Relaxed structures from a DFT study of these cases:
- MoCl5 adsorbed on a full inhibitor layer of methanesulfonic acid (bound by MeSO3H + NH2* → CH3SO3* + NH3; 3.4 per nm²) on amorphous Si3N4 with 4.3 NH2 and 4.3 NH per nm²
- the reaction N-H* + MoCl5 → N-MoCl4* + HCl at a full inhibitor layer of methanesulfonic acid (bound by MeSO3H + NH2* → CH3SO3* + NH3; 3.4 per nm²) on amorphous Si3N4 with 4.3 NH2 and 4.3 NH per nm²
- the reaction [CH3O3S]* + MoCl5 → Cl* + [CH3O3S]MoCl4 at a full inhibitor layer of methanesulfonic acid (bound by MeSO3H + NH2* → CH3SO3* + NH3; 3.4 per nm²) on amorphous Si3N4 with 4.3 NH2 and 4.3 NH per nm²
- MoCl5 adsorbed on a full inhibitor layer of methanesulfonic acid (bound by MeSO3H + NH2* → CH3SO3* + NH3; 3.4 per nm²), less one molecule per cell, on amorphous Si3N4 with 4.3 NH2 and 4.3 NH per nm²
- the reaction N-H* + MoCl5 → N-MoCl4* + HCl at a full inhibitor layer of methanesulfonic acid (bound by MeSO3H + NH2* → CH3SO3* + NH3; 3.4 per nm²), less one molecule per cell, on amorphous Si3N4 with 4.3 NH2 and 4.3 NH per nm²
- the reaction [CH3O3S]* + MoCl5 → Cl* + [CH3O3S]MoCl4 at a full inhibitor layer of methanesulfonic acid (bound by MeSO3H + NH2* → CH3SO3* + NH3; 3.4 per nm²), less one molecule per cell, on amorphous Si3N4 with 4.3 NH2 and 4.3 NH per nm²

They can include metastable forms and reference structures, such as a clean host or a free molecule. Learned potentials proposed many of the starting structures, and made any amorphous part.

A slab (C3H31N43O9S3Si31), relaxed in r2SCAN+rVV10 with the first 39 atoms held:
120
Lattice="10.7284 0 0 0.5929 10.8538 0 0 0 25" pbc="T T F"
H 2.188 4.547 6
H 5.754 2.33 6.18
H 10.494 4.261 6.169
H 3.997 7.335 6.398
H 6.981 8.052 6.418
H 3.483 2.948 6.589
H 6.258 10.457 6.727
H 5.228 4.859 6.786
Si 1.007 4.577 6.898
H 1.956 8.568 7.009
H 10.335 1.802 7.179
N 3.734 6.919 7.282
Si 5.192 1.868 7.478
N 3.711 2.662 7.536
N 8.811 6.255 7.483
H 2.967 10.382 7.474
N 5.474 0.144 7.553
H 8.732 0.884 7.606
H 11.187 8.916 7.608
N 0.959 6.191 7.706
Si 7.428 7.49 7.714
N 8.138 0.096 7.828
Si 4.791 5.75 7.882
Si 2.231 7.385 7.867
N 10.335 8.554 8.019
N 1.193 3.546 8.275
Si 10.277 6.88 8.401
N 3.258 10.443 8.433
Si 10.619 2.415 8.501
N 6.178 6.616 8.522
Si 6.697 0.455 8.707
N 6.376 2.136 8.839
Si 2.889 3.427 8.774
Si 9.291 9.658 8.783
Si 8.696 4.95 8.914
N 7.897 8.588 8.904
N 9.094 3.269 8.985
N 3.942 4.813 9.137
N 2.371 7.853 9.543
Si 2.256 0.794 9.614
N 0.535 1.137 9.557
Si 3.48 9.261 9.641
N 9.799 5.964 9.786
Si 7.495 3.03 9.85
N 7.275 4.747 9.894
N 3.064 2.266 10.005
N 4.977 8.63 10.002
Si 6.625 8.93 10.014
Si 6.413 6.201 10.214
N 7.096 10.534 10.345
N 9.639 10.516 10.307
Si 3.938 5.083 10.828
N 3.409 10.565 10.812
Si 10.516 0.26 10.886
Si 1.988 7.079 11.106
N 6.989 7.621 11.112
N 5.011 6.28 11.237
N 2.319 5.343 11.3
Si 10.054 5.76 11.446
N 7.79 2.47 11.471
Si 8.42 10.315 11.505
Si 3.666 2.438 11.621
N 4.655 3.775 11.6
Si 4.751 7.945 11.644
N 0.96 9.69 11.619
N 0.401 7.057 11.737
N 10.544 4.124 11.813
N 3.062 8.015 12.125
N 4.729 1.25 12.241
N 10.467 1.367 12.25
Si 9.422 2.793 12.286
Si 1.454 4.235 12.324
N 8.977 8.836 12.334
Si 4.347 10.702 12.278
Si 10.654 8.563 12.433
H 5.012 4.049 12.512
N 8.745 6.023 12.513
Si 7.954 7.494 12.491
Si 6.446 1.76 12.563
N 2.216 2.698 12.595
N 5.201 9.275 12.685
Si 2.136 9.345 12.847
N 7.273 0.289 12.881
H 6.113 9.46 13.078
Si 1.249 1.375 13.175
H 8.522 5.287 13.184
N 2.901 10.838 13.32
H 7.752 0.141 13.762
N 6.233 2.783 13.896
N 9.03 3.316 13.866
O 1.348 4.925 13.895
O 6.983 7.561 13.852
N 0.878 8.756 13.873
H 6.783 3.601 14.113
O 3.781 5.184 14.182
H 5.351 2.781 14.382
H 9.769 3.784 14.374
H 8.518 2.718 14.5
H 1.017 8.004 14.539
O 0.818 1.774 14.748
S 2.52 5.308 14.866
O 9.407 0.611 15.217
O 7.048 5.492 15.157
S 7.121 6.92 15.289
H 4.794 7.179 15.357
O 2.195 6.568 15.471
H 2.67 3.107 15.65
S 10.556 1.198 15.84
H 1.551 10.01 15.82
C 5.619 7.523 15.978
O 8.246 7.5 15.953
H 5.666 8.609 16.01
C 2.423 4.064 16.104
H 1.418 4.039 16.521
C 1.383 10.776 16.574
O 10.374 2.267 16.776
H 1.719 0.351 16.943
H 3.155 4.339 16.862
H 5.546 7.109 16.982
H 0.784 10.379 17.393

A slab (C3Cl5H31MoN43O9S3Si31, net moment 1 μB), relaxed in r2SCAN+rVV10 with the first 39 atoms held:
126
Lattice="10.7284 0 0 0.5929 10.8538 0 0 0 27.5" pbc="T T F"
H 2.188 4.547 6
H 5.754 2.33 6.18
H 10.494 4.261 6.169
H 3.997 7.335 6.398
H 6.981 8.052 6.417
H 3.483 2.948 6.589
H 6.258 10.457 6.727
H 5.228 4.859 6.786
Si 1.007 4.577 6.898
H 1.956 8.568 7.009
H 10.335 1.802 7.178
N 3.734 6.919 7.282
Si 5.192 1.868 7.478
N 3.711 2.662 7.536
N 8.811 6.255 7.483
H 2.967 10.382 7.474
N 5.474 0.144 7.553
H 8.732 0.884 7.605
H 11.187 8.916 7.608
N 0.959 6.191 7.706
Si 7.428 7.49 7.714
N 8.138 0.096 7.828
Si 4.791 5.75 7.882
Si 2.231 7.385 7.867
N 10.335 8.554 8.019
N 1.193 3.546 8.275
Si 10.277 6.88 8.401
N 3.258 10.443 8.433
Si 10.619 2.415 8.501
N 6.178 6.616 8.522
Si 6.697 0.455 8.707
N 6.376 2.136 8.839
Si 2.889 3.427 8.774
Si 9.291 9.658 8.783
Si 8.696 4.95 8.914
N 7.897 8.588 8.904
N 9.094 3.269 8.985
N 3.942 4.813 9.137
N 2.371 7.853 9.543
Si 2.263 0.799 9.611
N 0.541 1.135 9.557
Si 3.477 9.256 9.632
Si 7.498 3.025 9.847
N 9.801 5.96 9.79
N 7.269 4.742 9.882
N 3.077 2.264 9.998
N 4.982 8.637 10.016
Si 6.646 8.921 10.038
Si 6.422 6.196 10.219
N 7.1 10.532 10.341
N 9.641 10.515 10.315
Si 3.929 5.094 10.826
N 3.441 10.559 10.799
Si 10.52 0.266 10.896
Si 1.959 7.084 11.114
N 7.043 7.586 11.079
N 5.007 6.294 11.232
N 2.31 5.355 11.304
N 7.8 2.466 11.458
Si 10.038 5.764 11.461
Si 8.419 10.345 11.519
Si 3.676 2.45 11.619
N 4.654 3.794 11.591
Si 4.698 7.941 11.642
N 0.963 9.691 11.621
N 11.104 7.076 11.747
N 10.536 4.133 11.841
N 3.034 8.011 12.134
N 4.746 1.266 12.232
N 10.492 1.371 12.256
Si 9.424 2.779 12.298
Si 1.453 4.237 12.336
Si 4.388 10.711 12.259
N 8.947 8.859 12.367
H 5.04 4.05 12.497
N 8.734 6.03 12.536
Si 7.933 7.501 12.501
Si 10.632 8.586 12.451
Si 6.463 1.787 12.583
N 2.218 2.702 12.566
N 5.279 9.28 12.597
N 7.389 0.39 12.892
Si 2.129 9.357 12.865
Si 1.28 1.381 13.193
H 8.504 5.289 13.196
N 2.942 10.832 13.292
H 5.65 9.171 13.53
H 7.942 10.742 13.771
N 6.193 2.823 13.885
N 9.008 3.267 13.881
O 1.392 4.93 13.906
O 6.929 7.528 13.855
N 0.848 8.817 13.889
H 6.826 3.544 14.196
H 5.282 2.901 14.307
H 9.756 3.738 14.374
O 3.792 4.656 14.403
H 8.593 2.598 14.52
H 0.967 8.121 14.613
S 2.59 5.306 14.855
O 2.629 6.732 15.009
Cl 0.748 1.709 15.151
O 6.984 5.459 15.17
S 7.16 6.877 15.285
H 4.86 7.278 15.598
O 8.381 7.382 15.833
O 7.539 10.384 15.791
C 5.772 7.572 16.116
H 5.899 8.653 16.143
O 8.365 1.492 16.284
H 2.158 3.518 16.316
C 2.078 4.599 16.382
H 1.055 4.907 16.587
S 7.857 0.214 16.662
O 9.656 10.057 16.896
H 2.75 5.004 17.137
H 5.784 7.161 17.125
Cl 2.641 9.899 17.117
Cl 0.427 7.533 17.327
Mo 11.258 9.775 17.861
H 6.283 0.951 18.191
C 7.154 0.303 18.275
Cl 10.691 1.179 18.459
H 7.459 10.154 18.583
H 7.894 0.736 18.946
Cl 11.061 9.254 20.036

A slab (C2ClH28N43O6S2Si31), relaxed in r2SCAN+rVV10 with the first 39 atoms held:
113
Lattice="10.7284 0 0 0.5929 10.8538 0 0 0 27.5" pbc="T T F"
H 2.188 4.547 6
H 5.754 2.33 6.18
H 10.494 4.261 6.169
H 3.997 7.335 6.398
H 6.981 8.052 6.417
H 3.483 2.948 6.589
H 6.258 10.457 6.727
H 5.228 4.859 6.786
Si 1.007 4.577 6.898
H 1.956 8.568 7.009
H 10.335 1.802 7.178
N 3.734 6.919 7.282
Si 5.192 1.868 7.478
N 3.711 2.662 7.536
N 8.811 6.255 7.483
H 2.967 10.382 7.474
N 5.474 0.144 7.553
H 8.732 0.884 7.605
H 11.187 8.916 7.608
N 0.959 6.191 7.706
Si 7.428 7.49 7.714
N 8.138 0.096 7.828
Si 4.791 5.75 7.882
Si 2.231 7.385 7.867
N 10.335 8.554 8.019
N 1.193 3.546 8.275
Si 10.277 6.88 8.401
N 3.258 10.443 8.433
Si 10.619 2.415 8.501
N 6.178 6.616 8.522
Si 6.697 0.455 8.707
N 6.376 2.136 8.839
Si 2.889 3.427 8.774
Si 9.291 9.658 8.783
Si 8.696 4.95 8.914
N 7.897 8.588 8.904
N 9.094 3.269 8.985
N 3.942 4.813 9.137
N 2.371 7.853 9.543
Si 2.259 0.797 9.612
N 0.538 1.135 9.554
Si 3.482 9.262 9.635
Si 7.498 3.027 9.843
N 9.805 5.954 9.791
N 7.273 4.739 9.89
N 3.065 2.27 10.008
N 4.978 8.64 10.028
Si 6.638 8.919 10.034
Si 6.418 6.195 10.209
N 7.098 10.531 10.343
N 9.641 10.522 10.315
Si 3.929 5.094 10.824
N 3.423 10.567 10.803
Si 10.526 0.261 10.891
Si 1.957 7.083 11.109
N 7.047 7.581 11.071
N 5.01 6.289 11.231
N 2.304 5.349 11.293
N 7.798 2.462 11.459
Si 10.04 5.762 11.46
Si 8.418 10.345 11.511
Si 3.673 2.447 11.622
N 4.654 3.79 11.594
Si 4.692 7.936 11.633
N 0.964 9.683 11.608
N 11.102 7.073 11.746
N 10.54 4.132 11.86
N 3.029 7.998 12.146
N 4.746 1.262 12.235
Si 4.381 10.704 12.248
N 10.504 1.37 12.255
Si 9.43 2.77 12.295
Si 1.461 4.243 12.341
Si 10.631 8.586 12.445
N 8.944 8.862 12.368
H 5.016 4.074 12.498
N 8.738 6.032 12.538
Si 7.933 7.501 12.488
Si 6.46 1.787 12.572
N 2.233 2.709 12.611
N 5.277 9.273 12.603
N 7.398 0.397 12.895
Si 2.126 9.358 12.858
Si 1.282 1.369 13.206
H 8.518 5.302 13.212
N 2.949 10.827 13.305
H 5.506 9.131 13.577
H 7.959 10.722 13.754
N 6.2 2.806 13.905
N 9 3.248 13.882
O 1.42 4.956 13.912
O 6.935 7.517 13.857
N 0.845 8.821 13.877
O 3.859 5.287 14.091
H 6.791 3.583 14.164
H 5.275 2.884 14.295
H 9.745 3.688 14.404
H 8.532 2.584 14.484
H 0.949 8.153 14.628
S 2.619 5.408 14.814
Cl 0.717 1.66 15.174
O 7.168 5.503 15.244
S 7.222 6.935 15.298
O 2.293 6.68 15.389
H 4.901 7.164 15.583
H 2.837 3.238 15.695
O 8.392 7.567 15.83
C 2.627 4.22 16.11
C 5.778 7.531 16.113
H 5.807 8.619 16.137
H 1.661 4.227 16.609
H 3.417 4.535 16.791
H 5.808 7.136 17.127

A molecule (CCl4H3MoO3S, net moment 1 μB), relaxed in r2SCAN+rVV10:
13
CCl4H3MoO3S
C -1.562 0.993 1.441
S -0.949 0.862 -0.206
O 0.24 -0.221 0.111
O -1.908 0.214 -1.035
O -0.323 2.082 -0.592
H -1.913 0.015 1.759
H -2.386 1.704 1.399
H -0.765 1.364 2.08
Mo 1.577 -1.163 -0.781
Cl 2.13 -2.101 1.262
Cl 1.248 -3.187 -1.665
Cl 0.946 -0.151 -2.744
Cl 3.667 -0.412 -1.03
